Relaxed crystal structures

BiSc3S6 (C2/c), relaxed in r2SCAN+rVV10:
{"group": "C2/c", "cell": {"a": 7.728, "b": 22.264, "c": 6.427, "beta": 123.85}, "sites": [["Bi", "4e", 0, 0.3767, 0.75], ["Sc", "4e", 0, 0.0423, 0.75], ["Sc", "4e", 0, 0.2095, 0.75], ["Sc", "4e", 0, 0.873, 0.75], ["S", "8f", 0.2211, 0.1266, 0.7306], ["S", "8f", 0.2591, 0.2906, 0.766], ["S", "8f", 0.2841, 0.4573, 0.7679]]}
